Crystal record: Nb3ReS6Se2 (Imm2)

This crystal was derived from Ta3ReS6Se2 (Imm2; itself a constructed crystal) by replacing Ta by Nb.

Method
Our DFT code relaxed the cell in rVV10, with our DFT code's soft PAW datasets, plane waves to 420 eV, Gaussian smearing of 0.1 eV.

Computing times, on virtual CPUs of a shared AMD EPYC server
Method | k-points | One run
rVV10 (our DFT code) | 9×9×9 | 3.4 min on 1 CPU
r2SCAN+D3(BJ) (VASP) | 9×9×9 | not given
HSEsol (our DFT code) | 5×5×5 | 52 s on 6 CPUs
HSE06+D3(BJ) (our DFT code) | 5×5×5 | 52 s on 6 CPUs
PBEsol+DMFT (w2dynamics) | 10×10×10 | not given
One run is the wall time to compute the 12-atom cell from scratch, at fixed geometry with those k-points, plus any analysis of its bands, orbitals and charges, which differs between methods. DMFT's k-points and times are for primitive cells, which can have fewer atoms, and one run covers its bands and all the iterations of its loop.

The formation energy's elemental references include the S8 molecule. The density of states is a broadened average over interpolated bands, and can be 20% or more from the value at the Fermi level itself. The geometry comes from the rVV10 functional, which tends to make lattice constants too large, by up to about 3%.

Structure
data_Nb3ReS6Se2
_symmetry_space_group_name_H-M 'Imm2'
_symmetry_Int_Tables_number 44
_cell_length_a 3.343
_cell_length_b 24.922
_cell_length_c 5.788
_cell_angle_alpha 90
_cell_angle_beta 90
_cell_angle_gamma 90
loop_
_atom_site_label
_atom_site_fract_x
_atom_site_fract_y
_atom_site_fract_z
S1 0 0.0615 0.6701
S2 0 0.3128 0.344
S3 0 0.437 0.685
Se1 0 0.1791 0.3454
Nb1 0 0 0.011
Nb2 0 0.2496 0.0112
Re1 0 0.5 0.0077

Properties
Formation energy (eV/atom): rVV10 gives −0.961
Volume per atom (Å³): rVV10 gives 20.09
Density of states within 0.4 eV of E_F (states/eV per atom): rVV10 gives 0.41

It has no band gap in rVV10, and the states at the Fermi level are mainly Nb d. Dynamical mean-field theory (PBEsol+DMFT in w2dynamics; U = 3 eV and J = 0.48 eV on Nb d; a static U of 3 eV on S p and 3 eV on Se p) describes the paramagnet at 600 K. Such results depend on U and J, and some true Mott insulators stay metals. The paramagnet is a Fermi liquid. It has a mass enhancement of 1.1 and no large unscreened d moment.